Relaxed structures from a DFT study of Co at the Σ27 (115)[1-10] symmetric tilt grain boundary in fcc Cu

They can include metastable forms and reference structures, such as a clean host or a free molecule. Learned potentials proposed many of the starting structures, and made any amorphous part.

A periodic cell (CoCu215, net moment 1.8 μB), relaxed in r2SCAN with the first 30 atoms held:
216
Lattice="7.5851 0 0 0 13.1378 0 0 0 24.9664" pbc="T T T"
Cu 0 7.559 0.283
Cu 2.528 7.559 0.283
Cu 5.057 7.559 0.283
Cu 1.264 2.945 0.716
Cu 3.793 2.945 0.716
Cu 6.321 2.945 0.716
Cu 1.264 5.498 1.005
Cu 3.793 5.498 1.005
Cu 6.321 5.498 1.005
Cu 0 10.713 0.956
Cu 2.528 10.713 0.956
Cu 5.057 10.713 0.956
Cu 1.264 12.79 1.396
Cu 3.793 12.79 1.396
Cu 6.321 12.79 1.396
Cu 1.264 6.221 23.57
Cu 3.793 6.221 23.57
Cu 6.321 6.221 23.57
Cu 0 4.144 24.01
Cu 2.528 4.144 24.01
Cu 5.057 4.144 24.01
Cu 1.264 12.067 23.961
Cu 3.793 12.067 23.961
Cu 6.321 12.067 23.961
Cu 1.264 9.514 24.25
Cu 3.793 9.514 24.25
Cu 6.321 9.514 24.25
Cu 0 0.99 24.683
Cu 2.528 0.99 24.683
Cu 5.057 0.99 24.683
Cu 1.262 8.719 2.034
Cu 3.79 8.719 2.034
Cu 6.318 8.719 2.034
Cu 0.003 1.591 2.289
Cu 2.531 1.59 2.288
Cu 5.06 1.59 2.288
Cu 2.525 4.089 2.635
Cu 5.054 4.088 2.634
Cu 7.582 4.088 2.634
Cu 2.522 6.679 3.006
Cu 5.05 6.679 3.004
Cu 7.579 6.679 3.005
Cu 1.263 10.972 3.089
Cu 3.791 10.973 3.089
Cu 6.32 10.973 3.089
Cu 1.267 0.13 3.818
Cu 3.795 0.13 3.819
Cu 6.324 0.13 3.818
Cu 1.26 2.541 4.236
Cu 3.788 2.54 4.234
Cu 6.316 2.542 4.237
Cu 2.522 9.14 4.172
Cu 5.051 9.141 4.172
Cu 7.579 9.14 4.171
Cu 1.254 4.977 4.604
Cu 3.785 4.976 4.603
Cu 6.312 4.978 4.602
Cu 1.25 7.335 5.239
Cu 3.781 7.336 5.236
Cu 6.308 7.336 5.238
Cu 2.525 11.627 5.166
Cu 5.055 11.627 5.166
Cu 7.583 11.627 5.166
Cu 2.526 0.905 5.817
Cu 5.053 0.904 5.816
Cu 7.582 0.903 5.816
Cu 2.514 3.29 6.242
Cu 5.039 3.289 6.241
Cu 7.571 3.288 6.241
Cu 1.254 9.856 6.241
Cu 3.783 9.858 6.239
Cu 6.312 9.856 6.241
Cu 2.513 5.676 6.667
Cu 5.04 5.674 6.671
Cu 7.565 5.672 6.673
Cu 1.258 12.379 7.245
Cu 3.786 12.381 7.248
Cu 6.315 12.379 7.246
Cu 2.512 8.089 7.317
Cu 5.04 8.09 7.319
Cu 7.567 8.087 7.32
Cu 1.255 1.6 7.88
Cu 3.784 1.605 7.883
Cu 6.31 1.598 7.88
Cu 1.237 4.037 8.249
Cu 3.764 4.04 8.249
Cu 6.293 4.031 8.248
Cu 2.514 10.573 8.308
Cu 5.044 10.575 8.308
Cu 7.573 10.573 8.309
Cu 1.244 6.447 8.666
Cu 6.297 6.45 8.674
Cu 3.77 6.451 8.668
Cu 1.246 8.741 9.397
Cu 3.774 8.747 9.395
Cu 6.302 8.747 9.396
Cu 2.517 13.043 9.476
Cu 5.046 13.04 9.477
Cu 7.574 13.037 9.474
Cu 7.571 2.487 9.847
Cu 2.514 2.497 9.851
Cu 5.044 2.492 9.854
Cu 2.506 4.997 10.204
Cu 5.031 4.988 10.198
Co 7.558 4.995 10.204
Cu 1.251 11.001 10.445
Cu 3.778 11.005 10.444
Cu 6.306 11.002 10.445
Cu 1.252 6.935 11.096
Cu 3.784 6.935 11.091
Cu 6.31 6.939 11.095
Cu 1.251 1.071 11.474
Cu 3.777 1.076 11.476
Cu 6.308 1.079 11.478
Cu 2.512 9.014 11.53
Cu 5.038 9.018 11.529
Cu 7.567 9.016 11.529
Cu 1.239 3.625 11.765
Cu 3.769 3.632 11.771
Cu 6.299 3.638 11.777
Cu 2.514 12.151 12.204
Cu 5.042 12.155 12.201
Cu 7.57 12.152 12.203
Cu 2.509 5.589 12.767
Cu 5.039 5.592 12.765
Cu 7.567 5.596 12.774
Cu 1.243 10.2 13.208
Cu 3.772 10.202 13.209
Cu 6.299 10.201 13.208
Cu 2.506 2.436 13.442
Cu 5.032 2.436 13.445
Cu 7.563 2.436 13.444
Cu 3.777 7.649 13.493
Cu 1.25 7.651 13.497
Cu 6.305 7.653 13.497
Cu 1.246 0.359 13.877
Cu 3.775 0.359 13.879
Cu 6.303 0.359 13.878
Cu 1.246 4.432 14.521
Cu 3.776 4.434 14.52
Cu 6.303 4.434 14.523
Cu 2.503 11.56 14.775
Cu 5.033 11.56 14.776
Cu 7.561 11.56 14.775
Cu 2.515 9.063 15.125
Cu 5.041 9.063 15.125
Cu 7.571 9.063 15.125
Cu 2.517 6.473 15.491
Cu 5.046 6.474 15.49
Cu 7.574 6.474 15.491
Cu 1.243 2.176 15.574
Cu 3.77 2.176 15.575
Cu 6.299 2.176 15.574
Cu 1.237 13.02 16.303
Cu 3.766 13.021 16.302
Cu 6.295 13.021 16.303
Cu 2.514 4.008 16.658
Cu 5.042 4.007 16.66
Cu 7.571 4.007 16.659
Cu 1.247 10.61 16.723
Cu 3.776 10.611 16.724
Cu 6.304 10.61 16.723
Cu 1.255 8.174 17.091
Cu 3.784 8.174 17.09
Cu 6.312 8.174 17.09
Cu 2.509 1.521 17.653
Cu 5.038 1.521 17.652
Cu 7.566 1.522 17.652
Cu 1.258 5.814 17.721
Cu 3.787 5.814 17.72
Cu 6.315 5.814 17.72
Cu 2.51 12.245 18.301
Cu 5.039 12.245 18.301
Cu 7.567 12.245 18.301
Cu 1.254 3.291 18.726
Cu 3.782 3.29 18.726
Cu 6.31 3.291 18.726
Cu 2.519 9.86 18.727
Cu 5.047 9.86 18.727
Cu 7.576 9.86 18.727
Cu 2.527 7.474 19.152
Cu 5.055 7.474 19.153
Cu 7.584 7.474 19.152
Cu 1.25 0.767 19.733
Cu 3.778 0.767 19.733
Cu 6.307 0.767 19.733
Cu 2.527 5.059 19.801
Cu 5.055 5.059 19.8
Cu 7.583 5.059 19.8
Cu 1.255 11.545 20.364
Cu 3.783 11.545 20.365
Cu 6.311 11.545 20.365
Cu 1.262 9.109 20.731
Cu 3.791 9.109 20.731
Cu 6.319 9.109 20.73
Cu 2.522 2.573 20.793
Cu 5.05 2.573 20.793
Cu 7.579 2.574 20.792
Cu 1.271 6.699 21.148
Cu 3.799 6.699 21.149
Cu 6.328 6.699 21.149
Cu 1.264 4.404 21.878
Cu 3.792 4.404 21.878
Cu 6.321 4.404 21.878
Cu 2.521 0.107 21.963
Cu 5.05 0.106 21.963
Cu 7.578 0.106 21.963
Cu 2.526 10.655 22.332
Cu 5.054 10.656 22.332
Cu 7.582 10.656 22.332
Cu 0.005 8.159 22.678
Cu 2.533 8.159 22.678
Cu 5.061 8.159 22.678
Cu 1.262 2.148 22.93
Cu 3.79 2.147 22.931
Cu 6.319 2.147 22.93

A periodic cell (CoCu215, net moment 1.9 μB), relaxed in r2SCAN with the first 30 atoms held:
216
Lattice="7.5851 0 0 0 13.1378 0 0 0 24.9664" pbc="T T T"
Cu 0 7.559 0.283
Cu 2.528 7.559 0.283
Cu 5.057 7.559 0.283
Cu 1.264 2.945 0.716
Cu 3.793 2.945 0.716
Cu 6.321 2.945 0.716
Cu 1.264 5.498 1.005
Cu 3.793 5.498 1.005
Cu 6.321 5.498 1.005
Cu 0 10.713 0.956
Cu 2.528 10.713 0.956
Cu 5.057 10.713 0.956
Cu 1.264 12.79 1.396
Cu 3.793 12.79 1.396
Cu 6.321 12.79 1.396
Cu 1.264 6.221 23.57
Cu 3.793 6.221 23.57
Cu 6.321 6.221 23.57
Cu 0 4.144 24.01
Cu 2.528 4.144 24.01
Cu 5.057 4.144 24.01
Cu 1.264 12.067 23.961
Cu 3.793 12.067 23.961
Cu 6.321 12.067 23.961
Cu 1.264 9.514 24.25
Cu 3.793 9.514 24.25
Cu 6.321 9.514 24.25
Cu 0 0.99 24.683
Cu 2.528 0.99 24.683
Cu 5.057 0.99 24.683
Cu 1.262 8.718 2.034
Cu 3.79 8.719 2.034
Cu 6.319 8.719 2.034
Cu 0.003 1.59 2.288
Cu 2.531 1.59 2.288
Cu 5.059 1.59 2.288
Cu 2.526 4.088 2.634
Cu 5.054 4.088 2.634
Cu 7.583 4.088 2.634
Cu 2.522 6.679 3.005
Cu 5.051 6.679 3.005
Cu 7.579 6.679 3.005
Cu 1.263 10.973 3.089
Cu 3.791 10.973 3.089
Cu 6.319 10.973 3.089
Cu 1.265 0.131 3.819
Cu 3.793 0.13 3.818
Cu 6.322 0.13 3.819
Cu 1.261 2.541 4.236
Cu 3.789 2.541 4.237
Cu 6.317 2.541 4.236
Cu 2.522 9.141 4.172
Cu 5.05 9.141 4.173
Cu 7.579 9.141 4.172
Cu 1.256 4.977 4.602
Cu 3.784 4.977 4.602
Cu 6.313 4.978 4.602
Cu 1.252 7.336 5.238
Cu 3.779 7.336 5.238
Cu 6.309 7.337 5.238
Cu 2.525 11.627 5.165
Cu 5.053 11.626 5.165
Cu 7.581 11.627 5.166
Cu 2.522 0.904 5.817
Cu 5.05 0.903 5.815
Cu 7.579 0.905 5.817
Cu 2.515 3.289 6.243
Cu 5.046 3.289 6.242
Cu 7.574 3.29 6.242
Cu 1.254 9.857 6.241
Cu 3.781 9.858 6.241
Cu 6.311 9.858 6.241
Cu 2.511 5.673 6.67
Cu 5.041 5.675 6.667
Cu 7.569 5.674 6.669
Cu 1.257 12.378 7.246
Cu 3.786 12.378 7.247
Cu 6.312 12.378 7.246
Cu 2.51 8.089 7.32
Cu 5.039 8.091 7.318
Cu 7.569 8.089 7.32
Cu 1.248 1.6 7.884
Cu 3.775 1.601 7.882
Cu 6.303 1.601 7.881
Cu 3.774 4.037 8.245
Cu 6.301 4.037 8.248
Cu 1.243 4.034 8.252
Cu 2.514 10.572 8.31
Cu 5.043 10.573 8.312
Cu 7.571 10.572 8.31
Cu 1.242 6.447 8.668
Cu 3.772 6.45 8.664
Cu 6.298 6.451 8.664
Cu 1.244 8.742 9.4
Cu 3.772 8.743 9.398
Cu 6.302 8.744 9.398
Cu 2.518 13.033 9.474
Cu 5.044 13.04 9.48
Cu 7.571 13.032 9.473
Cu 5.031 2.49 9.849
Cu 2.505 2.49 9.857
Cu 7.559 2.485 9.853
Cu 2.511 4.988 10.191
Cu 5.034 4.992 10.194
Cu 7.555 4.991 10.196
Cu 1.248 10.999 10.449
Cu 3.777 10.999 10.448
Cu 6.305 10.998 10.449
Cu 1.25 6.922 11.093
Cu 3.775 6.927 11.091
Cu 6.304 6.929 11.091
Cu 1.249 1.062 11.466
Cu 3.778 1.08 11.481
Cu 6.308 1.072 11.478
Cu 2.508 9.005 11.531
Cu 5.036 9.005 11.531
Cu 7.566 9.003 11.532
Co 1.233 3.65 11.766
Cu 3.775 3.643 11.773
Cu 6.288 3.627 11.764
Cu 7.568 12.149 12.204
Cu 2.514 12.151 12.204
Cu 5.039 12.155 12.203
Cu 2.519 5.589 12.774
Cu 5.048 5.592 12.772
Cu 7.571 5.588 12.773
Cu 1.242 10.199 13.206
Cu 3.771 10.199 13.206
Cu 6.297 10.2 13.205
Cu 2.503 2.434 13.432
Cu 5.031 2.437 13.444
Cu 7.56 2.446 13.443
Cu 1.253 7.648 13.495
Cu 3.783 7.649 13.494
Cu 6.311 7.651 13.494
Cu 1.243 0.362 13.874
Cu 3.774 0.358 13.88
Cu 6.303 0.361 13.879
Cu 1.25 4.436 14.529
Cu 3.776 4.432 14.525
Cu 6.304 4.433 14.526
Cu 2.503 11.56 14.772
Cu 5.032 11.559 14.774
Cu 7.56 11.56 14.773
Cu 2.515 9.062 15.122
Cu 5.043 9.063 15.124
Cu 7.572 9.062 15.123
Cu 2.519 6.475 15.494
Cu 5.047 6.473 15.49
Cu 7.574 6.476 15.494
Cu 1.242 2.178 15.57
Cu 3.767 2.175 15.572
Cu 6.296 2.175 15.575
Cu 1.237 13.021 16.3
Cu 3.765 13.019 16.303
Cu 6.294 13.019 16.302
Cu 2.514 4.005 16.664
Cu 5.041 4.005 16.661
Cu 7.57 4.005 16.663
Cu 1.247 10.611 16.722
Cu 3.775 10.61 16.722
Cu 6.305 10.61 16.723
Cu 1.256 8.175 17.09
Cu 3.785 8.175 17.09
Cu 6.312 8.174 17.09
Cu 2.508 1.521 17.651
Cu 5.036 1.52 17.652
Cu 7.566 1.521 17.65
Cu 1.258 5.814 17.719
Cu 3.787 5.814 17.72
Cu 6.314 5.814 17.72
Cu 2.509 12.245 18.3
Cu 5.038 12.244 18.3
Cu 7.567 12.245 18.3
Cu 1.253 3.288 18.729
Cu 3.782 3.288 18.729
Cu 6.309 3.288 18.728
Cu 2.519 9.859 18.726
Cu 5.048 9.86 18.726
Cu 7.577 9.86 18.727
Cu 2.527 7.474 19.152
Cu 5.056 7.474 19.152
Cu 7.584 7.474 19.152
Cu 1.25 0.767 19.732
Cu 3.777 0.766 19.733
Cu 6.306 0.766 19.732
Cu 2.527 5.059 19.8
Cu 5.055 5.059 19.8
Cu 7.583 5.059 19.799
Cu 1.255 11.544 20.364
Cu 3.783 11.544 20.364
Cu 6.311 11.545 20.364
Cu 1.263 9.109 20.73
Cu 3.791 9.109 20.73
Cu 6.319 9.109 20.73
Cu 2.522 2.572 20.794
Cu 5.05 2.572 20.795
Cu 7.578 2.572 20.794
Cu 1.271 6.699 21.149
Cu 3.799 6.699 21.149
Cu 6.328 6.699 21.149
Cu 1.264 4.404 21.878
Cu 3.792 4.404 21.878
Cu 6.32 4.404 21.877
Cu 2.521 0.106 21.963
Cu 5.049 0.106 21.963
Cu 7.578 0.106 21.963
Cu 2.525 10.655 22.332
Cu 5.054 10.655 22.331
Cu 7.582 10.655 22.332
Cu 0.004 8.16 22.678
Cu 2.533 8.159 22.678
Cu 5.061 8.16 22.678
Cu 1.262 2.147 22.93
Cu 3.79 2.147 22.931
Cu 6.319 2.147 22.931

A periodic cell (CoCu215, net moment 2 μB), relaxed in r2SCAN with the first 30 atoms held:
216
Lattice="7.5851 0 0 0 13.1378 0 0 0 24.9664" pbc="T T T"
Cu 0 7.559 0.283
Cu 2.528 7.559 0.283
Cu 5.057 7.559 0.283
Cu 1.264 2.945 0.716
Cu 3.793 2.945 0.716
Cu 6.321 2.945 0.716
Cu 1.264 5.498 1.005
Cu 3.793 5.498 1.005
Cu 6.321 5.498 1.005
Cu 0 10.713 0.956
Cu 2.528 10.713 0.956
Cu 5.057 10.713 0.956
Cu 1.264 12.79 1.396
Cu 3.793 12.79 1.396
Cu 6.321 12.79 1.396
Cu 1.264 6.221 23.57
Cu 3.793 6.221 23.57
Cu 6.321 6.221 23.57
Cu 0 4.144 24.01
Cu 2.528 4.144 24.01
Cu 5.057 4.144 24.01
Cu 1.264 12.067 23.961
Cu 3.793 12.067 23.961
Cu 6.321 12.067 23.961
Cu 1.264 9.514 24.25
Cu 3.793 9.514 24.25
Cu 6.321 9.514 24.25
Cu 0 0.99 24.683
Cu 2.528 0.99 24.683
Cu 5.057 0.99 24.683
Cu 1.262 8.72 2.033
Cu 3.79 8.72 2.032
Cu 6.318 8.72 2.032
Cu 0.003 1.591 2.288
Cu 2.531 1.591 2.288
Cu 5.06 1.591 2.289
Cu 2.526 4.089 2.634
Cu 5.054 4.088 2.634
Cu 7.583 4.088 2.634
Cu 2.522 6.679 3.002
Cu 5.051 6.679 3.002
Cu 7.579 6.679 3.002
Cu 1.262 10.974 3.09
Cu 3.79 10.974 3.09
Cu 6.319 10.974 3.09
Cu 1.265 0.132 3.819
Cu 3.793 0.132 3.818
Cu 6.322 0.132 3.819
Cu 1.261 2.544 4.237
Cu 3.79 2.543 4.238
Cu 6.318 2.544 4.238
Cu 2.521 9.141 4.169
Cu 5.05 9.141 4.169
Cu 7.578 9.142 4.168
Cu 1.257 4.979 4.602
Cu 3.785 4.978 4.603
Cu 6.313 4.979 4.603
Cu 1.25 7.337 5.234
Cu 3.779 7.336 5.231
Cu 6.308 7.337 5.234
Cu 2.524 11.631 5.166
Cu 5.052 11.63 5.166
Cu 7.581 11.63 5.167
Cu 2.522 0.909 5.815
Cu 5.051 0.909 5.815
Cu 7.579 0.91 5.815
Cu 2.518 3.294 6.245
Cu 5.047 3.294 6.245
Cu 7.575 3.295 6.244
Cu 1.252 9.857 6.235
Cu 3.781 9.858 6.234
Cu 6.31 9.857 6.234
Cu 2.512 5.678 6.669
Cu 5.041 5.677 6.669
Cu 7.569 5.677 6.67
Cu 1.253 12.387 7.245
Cu 3.783 12.389 7.244
Cu 6.313 12.386 7.245
Cu 2.51 8.089 7.311
Cu 5.037 8.089 7.311
Cu 7.566 8.09 7.316
Cu 1.25 1.611 7.88
Cu 3.779 1.612 7.88
Cu 6.308 1.61 7.88
Cu 1.246 4.044 8.254
Cu 3.775 4.045 8.252
Cu 6.303 4.044 8.254
Cu 2.513 10.579 8.296
Cu 5.039 10.579 8.296
Cu 7.569 10.574 8.303
Cu 1.241 6.452 8.67
Cu 3.769 6.454 8.669
Cu 6.297 6.452 8.669
Cu 1.25 8.749 9.387
Cu 6.289 8.748 9.386
Cu 3.769 8.752 9.387
Cu 2.513 13.05 9.467
Cu 5.041 13.051 9.466
Cu 7.57 13.052 9.469
Cu 2.51 2.494 9.853
Cu 5.038 2.494 9.854
Cu 7.567 2.498 9.855
Cu 2.504 4.996 10.205
Cu 5.033 4.996 10.205
Cu 7.561 5.003 10.207
Cu 1.251 11.02 10.429
Cu 3.772 11.018 10.43
Cu 6.295 11.021 10.428
Cu 3.776 6.94 11.091
Cu 1.247 6.951 11.095
Cu 6.304 6.952 11.094
Cu 1.246 1.068 11.475
Cu 3.775 1.067 11.475
Cu 6.304 1.068 11.475
Cu 2.518 9.025 11.525
Cu 5.024 9.03 11.52
Co 7.565 9.081 11.485
Cu 1.24 3.633 11.771
Cu 3.768 3.629 11.769
Cu 6.297 3.633 11.771
Cu 2.51 12.143 12.206
Cu 5.038 12.143 12.206
Cu 7.566 12.136 12.205
Cu 2.514 5.59 12.765
Cu 5.04 5.59 12.765
Cu 7.569 5.596 12.764
Cu 1.245 10.19 13.218
Cu 3.77 10.195 13.22
Cu 6.293 10.188 13.219
Cu 2.505 2.43 13.439
Cu 5.033 2.43 13.439
Cu 7.562 2.429 13.438
Cu 1.255 7.649 13.492
Cu 3.782 7.647 13.496
Cu 6.308 7.652 13.489
Cu 1.244 0.354 13.876
Cu 3.773 0.353 13.878
Cu 6.302 0.354 13.876
Cu 1.248 4.429 14.514
Cu 3.777 4.43 14.517
Cu 6.306 4.429 14.514
Cu 2.504 11.557 14.781
Cu 5.031 11.558 14.781
Cu 7.56 11.555 14.776
Cu 2.514 9.056 15.131
Cu 5.042 9.056 15.131
Cu 7.571 9.053 15.127
Cu 2.519 6.468 15.491
Cu 5.048 6.468 15.49
Cu 7.576 6.469 15.488
Cu 1.242 2.174 15.57
Cu 3.771 2.173 15.57
Cu 6.299 2.174 15.57
Cu 1.236 13.018 16.302
Cu 3.766 13.019 16.305
Cu 6.295 13.018 16.302
Cu 2.514 4.005 16.655
Cu 5.043 4.005 16.655
Cu 7.571 4.006 16.654
Cu 1.246 10.606 16.724
Cu 3.775 10.608 16.727
Cu 6.305 10.606 16.724
Cu 1.255 8.17 17.094
Cu 3.784 8.169 17.094
Cu 6.313 8.169 17.093
Cu 2.508 1.521 17.651
Cu 5.038 1.521 17.651
Cu 7.566 1.521 17.65
Cu 1.259 5.81 17.721
Cu 3.788 5.81 17.721
Cu 6.316 5.81 17.72
Cu 2.509 12.243 18.3
Cu 5.039 12.243 18.3
Cu 7.567 12.243 18.301
Cu 1.254 3.291 18.724
Cu 3.783 3.29 18.723
Cu 6.311 3.291 18.723
Cu 2.519 9.857 18.729
Cu 5.048 9.857 18.728
Cu 7.576 9.858 18.729
Cu -0.001 7.471 19.154
Cu 2.527 7.471 19.154
Cu 5.056 7.471 19.154
Cu 1.25 0.766 19.732
Cu 3.778 0.765 19.73
Cu 6.307 0.766 19.732
Cu 2.527 5.057 19.801
Cu 5.056 5.057 19.801
Cu 7.584 5.058 19.802
Cu 1.255 11.544 20.365
Cu 3.783 11.544 20.364
Cu 6.311 11.544 20.365
Cu 1.262 9.108 20.732
Cu 3.791 9.108 20.731
Cu 6.319 9.108 20.731
Cu 2.522 2.572 20.791
Cu 5.05 2.572 20.791
Cu 7.579 2.573 20.791
Cu 3.8 6.697 21.15
Cu 1.272 6.697 21.15
Cu 6.328 6.698 21.15
Cu 1.264 4.403 21.878
Cu 3.792 4.403 21.878
Cu 6.321 4.403 21.878
Cu 2.521 0.106 21.962
Cu 5.05 0.106 21.962
Cu 7.578 0.106 21.962
Cu 2.526 10.655 22.332
Cu 5.054 10.655 22.332
Cu 7.582 10.655 22.332
Cu 0.005 8.159 22.678
Cu 2.533 8.159 22.679
Cu 5.061 8.159 22.678
Cu 1.262 2.147 22.929
Cu 3.79 2.147 22.93
Cu 6.319 2.147 22.93

A periodic cell (CoCu215, net moment 1.9 μB), relaxed in r2SCAN with the first 30 atoms held:
216
Lattice="7.5851 0 0 0 13.1378 0 0 0 24.9664" pbc="T T T"
Cu 0 7.559 0.283
Cu 2.528 7.559 0.283
Cu 5.057 7.559 0.283
Cu 1.264 2.945 0.716
Cu 3.793 2.945 0.716
Cu 6.321 2.945 0.716
Cu 1.264 5.498 1.005
Cu 3.793 5.498 1.005
Cu 6.321 5.498 1.005
Cu 0 10.713 0.956
Cu 2.528 10.713 0.956
Cu 5.057 10.713 0.956
Cu 1.264 12.79 1.396
Cu 3.793 12.79 1.396
Cu 6.321 12.79 1.396
Cu 1.264 6.221 23.57
Cu 3.793 6.221 23.57
Cu 6.321 6.221 23.57
Cu 0 4.144 24.01
Cu 2.528 4.144 24.01
Cu 5.057 4.144 24.01
Cu 1.264 12.067 23.961
Cu 3.793 12.067 23.961
Cu 6.321 12.067 23.961
Cu 1.264 9.514 24.25
Cu 3.793 9.514 24.25
Cu 6.321 9.514 24.25
Cu 0 0.99 24.683
Cu 2.528 0.99 24.683
Cu 5.057 0.99 24.683
Cu 1.262 8.719 2.033
Cu 3.79 8.72 2.033
Cu 6.318 8.719 2.033
Cu 0.003 1.591 2.288
Cu 2.531 1.591 2.288
Cu 5.06 1.591 2.288
Cu 2.526 4.089 2.634
Cu 5.054 4.088 2.634
Cu 7.583 4.088 2.634
Cu 2.522 6.68 3.005
Cu 5.05 6.679 3.005
Cu 7.579 6.68 3.005
Cu 1.262 10.973 3.09
Cu 3.791 10.973 3.089
Cu 6.319 10.973 3.089
Cu 1.266 0.131 3.818
Cu 3.794 0.131 3.818
Cu 6.322 0.131 3.818
Cu 1.262 2.542 4.237
Cu 3.79 2.543 4.236
Cu 6.318 2.542 4.236
Cu 2.522 9.14 4.169
Cu 5.05 9.14 4.17
Cu 7.578 9.14 4.169
Cu 1.256 4.979 4.602
Cu 3.785 4.979 4.602
Cu 6.312 4.978 4.602
Cu 1.25 7.338 5.24
Cu 3.778 7.338 5.239
Cu 6.307 7.337 5.238
Cu 2.524 11.627 5.166
Cu 5.053 11.628 5.166
Cu 7.581 11.627 5.166
Cu 2.524 0.906 5.815
Cu 5.052 0.907 5.814
Cu 7.58 0.905 5.815
Cu 2.519 3.29 6.242
Cu 5.046 3.291 6.242
Cu 7.574 3.289 6.242
Cu 1.252 9.852 6.237
Cu 3.782 9.857 6.238
Cu 6.309 9.856 6.239
Cu 2.513 5.675 6.668
Cu 5.04 5.677 6.671
Cu 7.567 5.673 6.667
Cu 1.256 12.382 7.242
Cu 3.785 12.383 7.244
Cu 6.313 12.382 7.245
Cu 2.51 8.091 7.326
Cu 5.037 8.089 7.32
Cu 7.563 8.087 7.323
Cu 1.251 1.601 7.881
Cu 3.78 1.603 7.881
Cu 6.308 1.603 7.881
Cu 1.246 4.034 8.247
Cu 3.775 4.04 8.249
Cu 6.303 4.039 8.249
Cu 2.512 10.575 8.304
Cu 5.042 10.577 8.307
Cu 7.574 10.574 8.306
Cu 1.241 6.443 8.663
Cu 3.768 6.452 8.67
Cu 6.299 6.45 8.67
Co 1.24 8.739 9.423
Cu 6.295 8.749 9.398
Cu 3.773 8.751 9.399
Cu 2.516 13.039 9.475
Cu 5.044 13.038 9.476
Cu 7.572 13.038 9.475
Cu 2.511 2.49 9.85
Cu 5.039 2.49 9.85
Cu 7.568 2.49 9.85
Cu 2.504 4.987 10.197
Cu 5.032 4.989 10.198
Cu 7.561 4.988 10.198
Cu 3.774 11.001 10.445
Cu 6.307 11 10.445
Cu 1.249 11.003 10.45
Cu 1.247 6.921 11.092
Cu 3.774 6.931 11.091
Cu 6.302 6.93 11.09
Cu 1.248 1.072 11.475
Cu 3.777 1.073 11.475
Cu 6.305 1.074 11.476
Cu 2.511 9.006 11.542
Cu 5.036 9.01 11.536
Cu 7.562 9.005 11.54
Cu 1.24 3.63 11.767
Cu 3.768 3.629 11.767
Cu 6.297 3.629 11.767
Cu 2.513 12.153 12.206
Cu 5.04 12.151 12.202
Cu 7.568 12.153 12.206
Cu 2.512 5.583 12.768
Cu 5.04 5.587 12.764
Cu 7.567 5.584 12.768
Cu 1.242 10.2 13.209
Cu 3.772 10.202 13.213
Cu 6.297 10.201 13.213
Cu 2.505 2.438 13.443
Cu 5.033 2.439 13.442
Cu 7.562 2.438 13.443
Cu 1.251 7.646 13.49
Cu 3.781 7.644 13.497
Cu 6.306 7.644 13.497
Cu 1.246 0.36 13.879
Cu 3.776 0.361 13.878
Cu 6.301 0.361 13.878
Cu 1.247 4.434 14.524
Cu 3.777 4.434 14.524
Cu 6.303 4.434 14.523
Cu 2.503 11.56 14.775
Cu 5.032 11.562 14.778
Cu 7.561 11.56 14.775
Cu 2.513 9.06 15.122
Cu 5.042 9.061 15.125
Cu 7.57 9.06 15.122
Cu 2.517 6.473 15.492
Cu 5.046 6.472 15.496
Cu 7.575 6.474 15.491
Cu 1.242 2.176 15.574
Cu 3.771 2.176 15.574
Cu 6.299 2.176 15.574
Cu 1.237 13.02 16.303
Cu 3.765 13.02 16.303
Cu 6.295 13.02 16.304
Cu 2.514 4.007 16.66
Cu 5.043 4.006 16.661
Cu 7.571 4.007 16.66
Cu 1.247 10.61 16.722
Cu 3.775 10.609 16.723
Cu 6.304 10.609 16.723
Cu 1.255 8.174 17.09
Cu 3.783 8.174 17.091
Cu 6.312 8.173 17.09
Cu 2.509 1.522 17.653
Cu 5.037 1.521 17.652
Cu 7.566 1.522 17.653
Cu 1.258 5.814 17.721
Cu 3.786 5.814 17.721
Cu 6.316 5.813 17.721
Cu 2.51 12.245 18.301
Cu 5.039 12.245 18.3
Cu 7.567 12.245 18.301
Cu 1.254 3.291 18.727
Cu 3.782 3.29 18.727
Cu 6.311 3.29 18.727
Cu 2.519 9.859 18.727
Cu 5.048 9.86 18.727
Cu 7.576 9.859 18.727
Cu 2.527 7.474 19.153
Cu 5.055 7.474 19.152
Cu 7.584 7.474 19.153
Cu 1.25 0.766 19.733
Cu 3.778 0.766 19.733
Cu 6.307 0.766 19.733
Cu 2.527 5.059 19.801
Cu 5.055 5.059 19.8
Cu 7.584 5.059 19.801
Cu 1.255 11.544 20.365
Cu 3.783 11.545 20.364
Cu 6.312 11.545 20.364
Cu 1.262 9.109 20.731
Cu 3.791 9.109 20.73
Cu 6.319 9.109 20.73
Cu 2.522 2.573 20.793
Cu 5.05 2.573 20.794
Cu 7.579 2.573 20.793
Cu 1.271 6.699 21.149
Cu 3.799 6.699 21.149
Cu 6.327 6.699 21.149
Cu 1.264 4.404 21.878
Cu 3.792 4.404 21.878
Cu 6.32 4.404 21.878
Cu 2.521 0.106 21.963
Cu 5.05 0.106 21.963
Cu 7.578 0.106 21.963
Cu 2.526 10.655 22.332
Cu 5.054 10.655 22.331
Cu 7.582 10.655 22.332
Cu 0.004 8.159 22.678
Cu 2.533 8.159 22.678
Cu 5.061 8.16 22.678
Cu 1.262 2.147 22.931
Cu 3.79 2.147 22.931
Cu 6.319 2.147 22.93
